Relaxed structures from a DFT study of B on C's site in SiC (P63mc)

They can include metastable forms and reference structures, such as a clean host or a free molecule. Learned potentials proposed many of the starting structures, and made any amorphous part.

A periodic cell (BC79Si80, net moment 1 μB), relaxed in HSE06:
160
Lattice="-6.1558 10.6622 0 7.6948 -2.6655 -10.0772 -12.3116 -5.3311 0" pbc="T T T"
Si -4.616 2.672 -10.076
C -6.154 -5.33 -8.187
C -3.082 -5.33 -8.189
C -7.698 -2.668 -8.19
C -4.634 -2.664 -8.19
C -1.585 -2.662 -8.188
B 1.543 -2.728 -8.218
C 4.664 -2.666 -8.186
C -9.232 -0.003 -8.189
C -6.157 0.003 -8.19
C -3.083 0.005 -8.189
C -0.01 -0.004 -8.193
C 3.085 -0.009 -8.192
C -10.756 2.665 -8.189
C -7.692 2.665 -8.19
C -4.616 2.675 -8.187
C -1.538 2.662 -8.19
C 1.538 2.658 -8.19
C -6.164 5.327 -8.189
C -3.065 5.319 -8.187
C 0.007 5.328 -8.187
Si -4.615 -6.222 -7.558
Si -6.162 -3.555 -7.558
Si -3.102 -3.552 -7.558
Si -7.695 -0.888 -7.559
Si -4.621 -0.887 -7.56
Si -1.553 -0.892 -7.555
Si 4.629 -0.896 -7.552
Si -9.226 1.775 -7.559
Si -6.153 1.781 -7.56
Si -3.081 1.781 -7.558
Si -0.003 1.781 -7.555
Si 3.078 1.781 -7.556
Si -7.702 4.441 -7.557
Si -1.53 4.438 -7.555
Si 1.541 4.439 -7.559
Si -4.616 4.457 -7.554
Si 0.026 7.107 -7.556
Si -0.069 -3.547 -7.521
Si 1.533 -0.825 -7.517
Si -3.009 7.107 -7.523
C -7.692 -6.223 -5.658
C -9.235 -3.558 -5.665
C -6.158 -3.555 -5.664
C -3.084 -3.554 -5.663
C -10.773 -0.894 -5.666
C -7.695 -0.89 -5.667
C -4.618 -0.888 -5.667
C -1.541 -0.892 -5.661
C -12.303 1.775 -5.66
C -9.231 1.775 -5.665
C -6.155 1.78 -5.667
C -3.079 1.778 -5.664
C -0.001 1.773 -5.663
C -10.772 4.441 -5.662
C -7.698 4.443 -5.664
C -1.535 4.439 -5.661
C -4.617 4.451 -5.66
C 1.539 -0.881 -5.646
C -6.179 7.103 -5.631
C -3.053 7.1 -5.631
Si -9.224 -5.332 -5.03
Si -6.154 -5.331 -5.037
Si -7.696 -2.666 -5.043
Si -4.619 -2.665 -5.042
Si -1.551 -2.667 -5.024
Si -12.309 -0.002 -5.038
Si -9.235 -0.003 -5.045
Si -6.156 0.002 -5.045
Si -3.079 0 -5.043
Si -0.01 -0.001 -5.03
Si -13.838 2.662 -5.023
Si -10.768 2.665 -5.037
Si -7.694 2.667 -5.044
Si -4.617 2.672 -5.045
Si -1.54 2.664 -5.038
Si 1.538 2.662 -5.038
Si -9.235 5.332 -5.039
Si -6.162 5.328 -5.03
Si -3.072 5.327 -5.029
Si -4.616 7.983 -5.044
C -10.774 -2.667 -3.151
C -7.699 -2.667 -3.158
C -4.615 -2.665 -3.156
C -9.239 -0.002 -3.16
C -6.157 0.002 -3.159
C -3.074 -0.001 -3.159
C -7.695 2.67 -3.159
C -4.616 2.67 -3.159
C -4.616 7.995 -3.151
C -9.231 -5.332 -3.146
C -12.312 -0.001 -3.149
C 0 -0.001 -3.145
C -13.843 2.668 -3.139
C -10.771 2.667 -3.149
C -1.539 2.664 -3.149
C -12.31 5.333 -3.148
C -9.234 5.333 -3.149
C -6.157 5.328 -3.143
C -3.076 5.328 -3.142
C -7.7 7.999 -3.139
Si -10.772 -4.443 -2.518
Si -7.693 -4.44 -2.517
Si -12.312 -1.778 -2.519
Si -9.234 -1.776 -2.522
Si -6.157 -1.781 -2.536
Si -3.081 -1.774 -2.516
Si -13.849 0.888 -2.516
Si -10.774 0.889 -2.52
Si -7.704 0.893 -2.538
Si -4.609 0.893 -2.538
Si -1.54 0.888 -2.517
Si -15.388 3.552 -2.517
Si -12.308 3.557 -2.513
Si -9.233 3.555 -2.52
Si -6.156 3.551 -2.521
Si -3.078 3.552 -2.517
Si -10.772 6.223 -2.518
Si -7.696 6.22 -2.516
Si -4.617 6.218 -2.518
Si -6.156 8.883 -2.517
C -6.156 -1.79 -0.653
C -7.712 0.897 -0.66
C -4.599 0.897 -0.66
C -10.771 -4.441 -0.625
C -12.312 -1.776 -0.624
C -9.235 -1.774 -0.626
C -13.852 0.89 -0.623
C -10.777 0.89 -0.626
C -1.535 0.888 -0.624
C -15.39 3.555 -0.623
C -12.31 3.559 -0.62
C -9.234 3.556 -0.625
C -6.156 3.551 -0.625
C -3.078 3.553 -0.622
C -13.85 6.224 -0.623
C -10.771 6.224 -0.623
C -7.694 6.219 -0.622
C -4.618 6.219 -0.623
C -9.234 8.888 -0.622
C -6.155 8.885 -0.623
Si -6.155 0.014 -0.067
Si -12.308 -5.331 0
Si -10.773 -2.664 -0.001
Si -7.693 -2.656 -0.002
Si -12.315 0.001 -0.001
Si -9.235 0.003 -0.003
Si -3.077 0.002 0
Si -13.85 2.668 -0.001
Si -10.773 2.667 -0.001
Si -7.696 2.66 -0.012
Si -4.617 2.658 -0.011
Si -1.538 2.664 0
Si -15.388 5.333 -0.001
Si -9.234 5.332 -0.002
Si -6.156 5.328 -0.003
Si -3.079 5.33 -0.003
Si -10.774 8.004 0
Si -7.695 7.998 0
Si -4.616 7.996 -0.001

A periodic cell (BC79Si80, charge +1, net moment 2 μB), relaxed in HSE06:
160
Lattice="-6.1558 10.6622 0 7.6948 -2.6655 -10.0772 -12.3116 -5.3311 0" pbc="T T T"
B -10.771 2.666 -8.254
C -6.164 -5.33 -8.192
C -3.068 -5.33 -8.191
C -7.698 -2.667 -8.191
C -4.617 -2.667 -8.189
C -1.536 -2.665 -8.191
C 1.538 -2.664 -8.191
C 4.611 -2.659 -8.194
C -9.237 -0.008 -8.192
C -6.157 0.001 -8.188
C -3.078 0 -8.189
C 0 0 -8.19
C 3.079 0 -8.189
C -7.688 2.673 -8.19
C -4.615 2.668 -8.189
C -1.538 2.664 -8.191
C 1.539 2.666 -8.188
C -6.155 5.332 -8.187
C -3.077 5.332 -8.19
C 0.003 5.323 -8.194
Si 0 -3.555 -7.556
Si -6.157 -3.54 -7.55
Si -3.075 -3.538 -7.552
Si -4.615 -0.887 -7.557
Si -1.538 -0.886 -7.559
Si 1.538 -0.887 -7.559
Si -3.078 1.775 -7.556
Si 0 1.776 -7.559
Si 3.075 1.775 -7.556
Si -4.618 4.443 -7.555
Si -1.552 4.433 -7.554
Si -3.093 7.102 -7.554
Si -4.615 -6.125 -7.491
Si -7.683 -0.896 -7.55
Si 4.61 -0.885 -7.549
Si -9.151 1.731 -7.49
Si -6.14 1.772 -7.55
Si -7.687 4.447 -7.545
Si 1.538 4.435 -7.548
Si -0.084 7.06 -7.494
C -7.693 -6.221 -5.659
C -9.234 -3.554 -5.664
C -6.158 -3.554 -5.661
C -3.079 -3.554 -5.664
C -10.772 -0.886 -5.659
C -7.695 -0.889 -5.66
C -4.62 -0.89 -5.666
C -1.54 -0.889 -5.668
C 1.54 -0.889 -5.667
C -6.154 1.777 -5.66
C -3.078 1.777 -5.665
C 0 1.778 -5.667
C -7.694 4.443 -5.655
C -4.615 4.444 -5.662
C -1.539 4.444 -5.665
C -6.156 7.108 -5.665
C -3.077 7.108 -5.665
C -12.326 1.769 -5.634
C -9.217 1.769 -5.63
C -10.772 4.46 -5.631
Si -6.167 -5.324 -5.019
Si -7.699 -2.668 -5.034
Si -4.618 -2.665 -5.036
Si -1.539 -2.664 -5.044
Si -12.313 -0.013 -5.021
Si -9.233 -0.013 -5.019
Si -6.155 -0.001 -5.034
Si -3.08 -0.002 -5.046
Si 0 0 -5.048
Si 3.076 0 -5.042
Si -13.862 2.672 -5.021
Si -10.772 2.666 -5.028
Si -7.681 2.672 -5.018
Si -4.612 2.667 -5.036
Si -1.538 2.665 -5.045
Si 1.538 2.664 -5.042
Si -9.222 5.34 -5.019
Si -6.151 5.334 -5.034
Si -3.078 5.331 -5.036
Si -4.617 7.998 -5.044
C -9.23 -5.333 -3.159
C -10.772 -2.661 -3.159
C -3.084 -0.003 -3.162
C -0.001 0 -3.161
C -1.539 2.671 -3.161
C -7.7 7.993 -3.161
C -4.612 7.994 -3.16
C -7.696 -2.666 -3.148
C -4.618 -2.666 -3.149
C -12.312 -0.002 -3.141
C -9.233 -0.002 -3.139
C -6.157 0 -3.148
C -13.852 2.667 -3.141
C -10.772 2.666 -3.147
C -7.691 2.668 -3.138
C -4.616 2.666 -3.149
C -12.314 5.333 -3.14
C -9.231 5.333 -3.14
C -6.154 5.332 -3.147
C -3.077 5.332 -3.149
Si -10.766 -4.438 -2.546
Si -7.698 -4.442 -2.516
Si -12.312 -1.781 -2.521
Si -9.235 -1.78 -2.516
Si -6.157 -1.777 -2.518
Si -3.078 -1.777 -2.526
Si -13.852 0.888 -2.515
Si -10.773 0.887 -2.513
Si -7.693 0.888 -2.514
Si -4.617 0.888 -2.521
Si -1.549 0.893 -2.548
Si -15.393 3.556 -2.521
Si -12.313 3.555 -2.513
Si -9.232 3.555 -2.512
Si -6.151 3.557 -2.513
Si -3.077 3.554 -2.521
Si -10.773 6.222 -2.514
Si -7.691 6.222 -2.517
Si -4.615 6.221 -2.52
Si -6.156 8.876 -2.548
C -10.756 -4.433 -0.663
C -1.558 0.899 -0.666
C -6.156 8.864 -0.666
C -12.311 -1.779 -0.625
C -9.235 -1.778 -0.621
C -6.157 -1.778 -0.623
C -13.85 0.889 -0.622
C -10.773 0.889 -0.621
C -7.694 0.889 -0.622
C -4.617 0.888 -0.625
C -15.391 3.555 -0.624
C -12.312 3.554 -0.621
C -9.234 3.554 -0.621
C -6.153 3.556 -0.62
C -3.076 3.555 -0.624
C -13.852 6.219 -0.621
C -10.773 6.22 -0.622
C -7.694 6.22 -0.622
C -4.615 6.221 -0.624
C -9.234 8.885 -0.628
Si -0.003 -0.001 -0.108
Si -10.775 -2.669 -0.012
Si -7.696 -2.666 0
Si -12.312 0 -0.003
Si -9.233 0 -0.002
Si -6.156 -0.001 -0.003
Si -3.075 -0.001 -0.016
Si -13.851 2.666 -0.003
Si -10.773 2.666 0
Si -7.694 2.666 -0.001
Si -4.615 2.665 -0.002
Si -1.537 2.662 -0.014
Si -15.394 5.331 -0.011
Si -12.312 5.331 -0.002
Si -9.234 5.331 -0.003
Si -6.154 5.333 -0.001
Si -3.077 5.332 -0.005
Si -10.774 7.997 -0.004
Si -7.694 8 -0.015
Si -4.619 8.001 -0.013

A periodic cell (BC79Si80, charge -1), relaxed in HSE06:
160
Lattice="-6.1558 10.6622 0 7.6948 -2.6655 -10.0772 -12.3116 -5.3311 0" pbc="T T T"
Si 0.005 -5.328 -10.074
Si -1.534 -2.663 -10.074
Si 4.611 -2.662 -10.072
Si 0 -0.007 -10.073
Si 3.078 -0.006 -10.072
Si 6.154 -0.001 -10.076
Si -3.083 5.335 -10.073
C -6.156 -5.33 -8.187
C -3.082 -5.333 -8.188
C -7.693 -2.655 -8.189
C -4.629 -2.666 -8.189
C -1.572 -2.668 -8.188
B 1.539 -2.666 -8.184
C 4.649 -2.667 -8.185
C -9.234 -0.002 -8.189
C -6.154 0.003 -8.19
C -3.078 0 -8.188
C -0.013 0.026 -8.186
C 3.092 0.029 -8.185
C -10.761 2.664 -8.188
C -7.697 2.656 -8.19
C -4.615 2.666 -8.188
C -1.538 2.666 -8.188
C 1.538 2.668 -8.188
C -6.174 5.305 -8.187
C -3.061 5.308 -8.186
C 0.003 5.331 -8.187
Si -4.617 -6.22 -7.559
Si -6.162 -3.553 -7.56
Si -3.088 -3.552 -7.561
Si -0.021 -3.566 -7.55
Si -7.692 -0.884 -7.56
Si -4.616 -0.888 -7.561
Si -1.533 -0.893 -7.561
Si 4.611 -0.891 -7.559
Si -9.231 1.773 -7.559
Si -6.153 1.78 -7.561
Si -3.076 1.778 -7.56
Si -0.006 1.78 -7.559
Si 3.083 1.785 -7.56
Si -7.698 4.433 -7.561
Si -1.539 4.437 -7.559
Si 1.538 4.441 -7.56
Si -4.617 4.451 -7.56
Si 0.01 7.111 -7.559
Si 1.539 -0.866 -7.549
Si -3.058 7.098 -7.549
C -7.697 -6.22 -5.659
C -6.158 -3.554 -5.664
C -3.083 -3.555 -5.665
C -9.233 -3.55 -5.664
C -10.773 -0.889 -5.665
C -7.693 -0.886 -5.666
C -4.616 -0.888 -5.666
C -1.536 -0.891 -5.662
C -12.306 1.777 -5.661
C -9.232 1.776 -5.664
C -6.154 1.779 -5.666
C -3.077 1.777 -5.664
C -0.002 1.78 -5.661
C -10.774 4.442 -5.663
C -7.698 4.44 -5.665
C -4.617 4.447 -5.662
C -1.537 4.44 -5.661
C 1.539 -0.867 -5.639
C -6.175 7.098 -5.639
C -3.059 7.098 -5.638
Si -4.617 7.997 -5.061
Si -9.237 -5.328 -5.034
Si -6.159 -5.332 -5.041
Si -7.697 -2.665 -5.042
Si -4.617 -2.666 -5.043
Si -1.541 -2.669 -5.034
Si -9.235 -0.001 -5.043
Si -6.154 0.002 -5.041
Si -3.073 -0.002 -5.044
Si 0.003 0.002 -5.034
Si -13.849 2.662 -5.034
Si -10.771 2.665 -5.039
Si -7.694 2.667 -5.042
Si -4.616 2.671 -5.044
Si -1.539 2.666 -5.039
Si 1.538 2.665 -5.041
Si -9.234 5.331 -5.041
Si -6.16 5.332 -5.035
Si -3.074 5.333 -5.034
Si 0 5.331 -5.041
C -7.697 -2.666 -3.157
C -4.615 -2.666 -3.157
C -12.312 0 -3.15
C -9.237 -0.002 -3.158
C -6.156 0.001 -3.157
C -3.075 -0.001 -3.157
C -10.771 2.666 -3.15
C -7.694 2.668 -3.157
C -4.617 2.669 -3.157
C -12.31 5.332 -3.15
C -9.233 5.331 -3.151
C -4.617 7.997 -3.154
C -9.23 -5.329 -3.144
C -10.773 -2.665 -3.15
C -0.003 0.002 -3.143
C -13.846 2.668 -3.144
C -1.54 2.665 -3.148
C -6.157 5.327 -3.144
C -3.078 5.328 -3.144
C -7.699 7.998 -3.144
Si -10.773 -4.443 -2.518
Si -7.694 -4.441 -2.517
Si -12.313 -1.778 -2.518
Si -9.233 -1.777 -2.519
Si -6.156 -1.782 -2.527
Si -3.08 -1.775 -2.517
Si -13.851 0.889 -2.518
Si -10.772 0.888 -2.519
Si -7.7 0.891 -2.527
Si -4.612 0.892 -2.527
Si -1.541 0.888 -2.516
Si -15.391 3.553 -2.521
Si -12.309 3.556 -2.516
Si -9.231 3.554 -2.519
Si -6.155 3.551 -2.517
Si -3.079 3.553 -2.516
Si -10.771 6.222 -2.519
Si -7.694 6.22 -2.517
Si -4.618 6.221 -2.521
Si -6.155 8.884 -2.52
C -6.156 -1.791 -0.652
C -7.708 0.895 -0.652
C -4.604 0.896 -0.651
C -10.771 -4.442 -0.623
C -12.312 -1.777 -0.624
C -9.233 -1.777 -0.625
C -13.851 0.89 -0.624
C -10.775 0.888 -0.626
C -1.538 0.889 -0.622
C -15.39 3.553 -0.625
C -12.31 3.556 -0.623
C -9.233 3.555 -0.626
C -6.156 3.551 -0.623
C -3.078 3.555 -0.623
C -13.85 6.219 -0.624
C -10.771 6.22 -0.626
C -7.695 6.22 -0.623
C -4.618 6.219 -0.624
C -9.236 8.887 -0.623
C -6.156 8.885 -0.623
Si -10.771 -2.664 0.001
Si -12.313 0.001 0
Si -6.156 0 -0.019
Si 0.001 0.001 0
Si -13.85 2.667 -0.002
Si -10.77 2.665 0
Si -15.388 5.33 -0.001
Si -12.31 5.334 0.001
Si -9.234 5.331 0.001
Si -6.157 5.328 0
Si -3.079 5.332 -0.001
Si -7.698 7.998 0.001
Si -4.618 7.996 -0.001

A periodic cell (BC79Si80, net moment 1 μB), relaxed in HSE06:
160
Lattice="-6.1558 10.6622 0 7.6948 -2.6655 -10.0772 -12.3116 -5.3311 0" pbc="T T T"
Si -0.004 -5.333 -10.076
C -6.173 -5.293 -8.189
C -3.067 -5.301 -8.188
C -7.696 -2.664 -8.191
C -4.617 -2.658 -8.189
C -1.532 -2.656 -8.19
C 1.544 -2.666 -8.191
C 4.631 -2.661 -8.195
C -9.223 -0.033 -8.188
C -6.158 0.001 -8.188
C -3.078 0.001 -8.19
C 0.003 0 -8.192
C 3.081 -0.004 -8.191
B -10.74 2.71 -8.219
C -7.701 2.666 -8.187
C -4.619 2.667 -8.189
C -1.541 2.659 -8.191
C 1.54 2.658 -8.191
C -6.159 5.329 -8.186
C -3.075 5.33 -8.191
C 0.002 5.31 -8.193
Si 0 -3.555 -7.559
Si -6.162 -3.539 -7.558
Si -3.073 -3.537 -7.558
Si -7.691 -0.901 -7.556
Si -4.617 -0.885 -7.56
Si -1.536 -0.884 -7.561
Si 1.542 -0.888 -7.561
Si 4.626 -0.88 -7.556
Si -6.157 1.774 -7.554
Si -3.08 1.775 -7.559
Si 0.002 1.773 -7.561
Si 3.081 1.774 -7.56
Si -7.707 4.444 -7.553
Si -4.62 4.443 -7.558
Si -1.544 4.43 -7.559
Si 1.545 4.428 -7.555
Si -3.077 7.104 -7.558
Si -4.632 -6.156 -7.532
Si -9.215 1.713 -7.512
Si -0.037 7.051 -7.518
C -7.689 -6.219 -5.662
C -9.232 -3.555 -5.665
C -6.157 -3.549 -5.661
C -3.078 -3.548 -5.664
C -10.77 -0.89 -5.661
C -7.694 -0.891 -5.66
C -4.619 -0.887 -5.666
C -1.538 -0.886 -5.668
C 1.541 -0.889 -5.668
C -6.155 1.778 -5.662
C -3.078 1.778 -5.666
C 0.001 1.777 -5.668
C -7.699 4.442 -5.658
C -4.616 4.444 -5.664
C -1.537 4.443 -5.667
C -6.155 7.108 -5.666
C -3.074 7.108 -5.668
C -12.317 1.767 -5.645
C -9.22 1.761 -5.631
C -10.774 4.468 -5.634
Si -6.156 -5.321 -5.026
Si -7.695 -2.666 -5.036
Si -4.617 -2.663 -5.04
Si -1.54 -2.664 -5.045
Si -12.308 -0.01 -5.029
Si -9.23 -0.009 -5.022
Si -6.156 0 -5.038
Si -3.079 -0.001 -5.046
Si 0.001 0 -5.046
Si 3.081 -0.001 -5.044
Si -13.853 2.671 -5.033
Si -10.766 2.676 -5.044
Si -7.69 2.666 -5.029
Si -4.615 2.666 -5.04
Si -1.537 2.666 -5.045
Si 1.54 2.664 -5.043
Si -9.234 5.341 -5.029
Si -6.157 5.331 -5.04
Si -3.076 5.331 -5.04
Si -4.615 7.997 -5.046
C -9.231 -5.333 -3.158
C -10.773 -2.663 -3.157
C -3.082 -0.002 -3.162
C -0.001 0 -3.16
C -10.773 2.667 -3.151
C -4.616 2.666 -3.152
C -1.539 2.671 -3.162
C -6.155 5.331 -3.151
C -3.076 5.332 -3.153
C -7.697 7.994 -3.16
C -4.612 7.994 -3.161
C -7.697 -2.666 -3.147
C -4.618 -2.665 -3.15
C -12.311 -0.002 -3.145
C -9.233 -0.005 -3.139
C -6.157 0 -3.15
C -13.85 2.667 -3.147
C -7.692 2.667 -3.143
C -12.316 5.335 -3.14
C -9.231 5.334 -3.143
Si -10.769 -4.439 -2.537
Si -7.699 -4.442 -2.514
Si -12.311 -1.78 -2.519
Si -9.235 -1.78 -2.514
Si -6.157 -1.778 -2.519
Si -3.077 -1.777 -2.525
Si -13.85 0.889 -2.518
Si -10.772 0.89 -2.517
Si -7.694 0.888 -2.516
Si -4.616 0.888 -2.522
Si -1.546 0.894 -2.541
Si -15.392 3.555 -2.521
Si -12.311 3.556 -2.517
Si -9.233 3.556 -2.518
Si -6.153 3.555 -2.517
Si -3.077 3.555 -2.522
Si -10.773 6.221 -2.516
Si -7.693 6.221 -2.519
Si -4.616 6.22 -2.522
Si -6.155 8.877 -2.538
C -10.762 -4.432 -0.654
C -1.556 0.901 -0.664
C -6.156 8.869 -0.66
C -12.312 -1.776 -0.625
C -9.235 -1.777 -0.621
C -6.157 -1.779 -0.623
C -13.851 0.89 -0.624
C -10.773 0.89 -0.623
C -7.693 0.888 -0.623
C -4.616 0.886 -0.626
C -15.393 3.554 -0.625
C -12.313 3.554 -0.623
C -9.234 3.553 -0.624
C -6.154 3.553 -0.624
C -3.078 3.556 -0.628
C -13.856 6.218 -0.62
C -10.774 6.22 -0.622
C -7.694 6.217 -0.625
C -4.616 6.219 -0.628
C -9.232 8.884 -0.628
Si -0.012 -0.001 -0.068
Si -10.776 -2.667 0.001
Si -12.312 0.001 -0.001
Si -9.233 0.001 -0.001
Si -6.154 -0.001 -0.004
Si -3.07 0.001 -0.014
Si -13.854 2.667 -0.001
Si -10.773 2.666 -0.001
Si -7.693 2.665 -0.003
Si -4.614 2.665 -0.003
Si -1.539 2.666 -0.003
Si -15.402 5.331 -0.002
Si -12.315 5.331 -0.001
Si -9.234 5.33 -0.004
Si -6.154 5.33 -0.003
Si -3.079 5.332 -0.002
Si -10.772 7.997 -0.004
Si -7.69 7.997 -0.012
Si -4.621 7.997 -0.005

A periodic cell (BC79Si80, charge -1), relaxed in HSE06:
160
Lattice="-6.1558 10.6622 0 7.6948 -2.6655 -10.0772 -12.3116 -5.3311 0" pbc="T T T"
Si 0.006 -5.328 -10.074
Si -1.534 -2.663 -10.075
Si 4.612 -2.662 -10.072
Si 0.001 -0.007 -10.074
Si 3.078 -0.006 -10.073
Si -3.083 5.335 -10.074
C -6.155 -5.33 -8.187
C -3.081 -5.333 -8.189
C -7.693 -2.654 -8.19
C -4.628 -2.665 -8.19
C -1.571 -2.668 -8.188
B 1.539 -2.665 -8.185
C 4.649 -2.667 -8.185
C -9.234 -0.002 -8.19
C -6.154 0.004 -8.191
C -3.078 0 -8.189
C -0.012 0.026 -8.187
C 3.093 0.029 -8.186
C -10.761 2.664 -8.189
C -7.697 2.656 -8.19
C -4.615 2.667 -8.189
C -1.537 2.667 -8.189
C 1.539 2.668 -8.189
C -6.174 5.305 -8.188
C -3.061 5.308 -8.187
C 0.004 5.331 -8.188
Si -4.617 -6.22 -7.56
Si -6.161 -3.553 -7.561
Si -3.088 -3.552 -7.562
Si -0.021 -3.566 -7.551
Si -7.692 -0.884 -7.561
Si -4.616 -0.888 -7.562
Si -1.533 -0.892 -7.561
Si 1.54 -0.866 -7.55
Si 4.612 -0.891 -7.559
Si -9.23 1.774 -7.56
Si -6.152 1.78 -7.562
Si -3.076 1.778 -7.561
Si -0.006 1.78 -7.56
Si 3.083 1.785 -7.561
Si -7.697 4.433 -7.562
Si -1.538 4.437 -7.56
Si 1.539 4.441 -7.561
Si -4.616 4.451 -7.561
Si -3.058 7.098 -7.55
Si 0.011 7.111 -7.56
C -7.696 -6.22 -5.66
C -6.158 -3.554 -5.665
C -3.082 -3.555 -5.665
C -9.233 -3.549 -5.664
C -10.773 -0.889 -5.666
C -7.693 -0.886 -5.667
C -4.616 -0.888 -5.667
C -1.535 -0.89 -5.663
C -12.306 1.777 -5.662
C -9.232 1.776 -5.665
C -6.154 1.779 -5.667
C -3.077 1.778 -5.665
C -0.001 1.78 -5.662
C -10.774 4.442 -5.664
C -7.698 4.44 -5.665
C -4.616 4.447 -5.663
C -1.537 4.44 -5.662
C 1.54 -0.867 -5.639
C -6.174 7.098 -5.64
C -3.059 7.099 -5.639
Si -4.617 7.997 -5.061
Si -9.236 -5.327 -5.035
Si -6.159 -5.332 -5.041
Si -7.697 -2.664 -5.043
Si -4.616 -2.666 -5.044
Si -1.541 -2.669 -5.035
Si -9.234 -0.001 -5.044
Si -6.153 0.002 -5.042
Si -3.073 -0.002 -5.045
Si 0.003 0.003 -5.035
Si -13.848 2.663 -5.035
Si -10.771 2.665 -5.04
Si -7.693 2.667 -5.043
Si -4.615 2.671 -5.044
Si -1.538 2.666 -5.039
Si 1.539 2.665 -5.041
Si -9.234 5.331 -5.042
Si -6.16 5.332 -5.035
Si -3.074 5.333 -5.035
Si 0 5.331 -5.042
C -10.773 -2.665 -3.151
C -7.697 -2.666 -3.158
C -4.614 -2.666 -3.158
C -12.312 0 -3.151
C -9.237 -0.002 -3.159
C -6.155 0.001 -3.158
C -3.075 -0.001 -3.158
C -10.771 2.666 -3.151
C -7.694 2.668 -3.158
C -4.616 2.669 -3.158
C -12.31 5.333 -3.151
C -9.233 5.332 -3.152
C -4.617 7.997 -3.155
C -9.23 -5.328 -3.145
C -0.003 0.002 -3.144
C -13.845 2.668 -3.144
C -1.54 2.665 -3.149
C -6.156 5.327 -3.145
C -3.077 5.328 -3.144
C -7.699 7.999 -3.144
Si -10.772 -4.443 -2.518
Si -7.693 -4.441 -2.517
Si -12.312 -1.777 -2.519
Si -9.232 -1.776 -2.52
Si -6.155 -1.782 -2.528
Si -3.08 -1.775 -2.517
Si -13.851 0.889 -2.519
Si -10.772 0.888 -2.52
Si -7.699 0.891 -2.528
Si -4.611 0.892 -2.528
Si -1.54 0.888 -2.516
Si -15.391 3.553 -2.522
Si -12.309 3.556 -2.517
Si -9.231 3.555 -2.52
Si -6.155 3.551 -2.517
Si -3.079 3.554 -2.516
Si -10.771 6.222 -2.52
Si -7.694 6.22 -2.518
Si -4.617 6.221 -2.521
Si -6.155 8.884 -2.521
C -6.156 -1.791 -0.653
C -7.707 0.895 -0.653
C -4.604 0.896 -0.652
C -10.771 -4.442 -0.624
C -12.312 -1.777 -0.625
C -9.233 -1.777 -0.626
C -13.851 0.89 -0.625
C -10.775 0.888 -0.627
C -1.537 0.889 -0.623
C -15.39 3.553 -0.626
C -12.309 3.556 -0.623
C -9.233 3.556 -0.627
C -6.155 3.552 -0.623
C -3.077 3.556 -0.623
C -13.85 6.219 -0.625
C -10.77 6.22 -0.627
C -7.695 6.22 -0.624
C -4.618 6.22 -0.625
C -9.235 8.887 -0.623
C -6.155 8.885 -0.624
Si -10.77 -2.664 0
Si -12.312 0.001 -0.001
Si -6.156 0 -0.019
Si 0.001 0.001 -0.001
Si -13.849 2.667 -0.003
Si -10.77 2.666 -0.001
Si -1.54 2.665 0.001
Si -15.388 5.33 -0.002
Si -12.309 5.335 0
Si -9.234 5.331 0
Si -6.156 5.328 0
Si -3.078 5.332 -0.001
Si -7.697 7.998 0
Si -4.617 7.996 -0.002
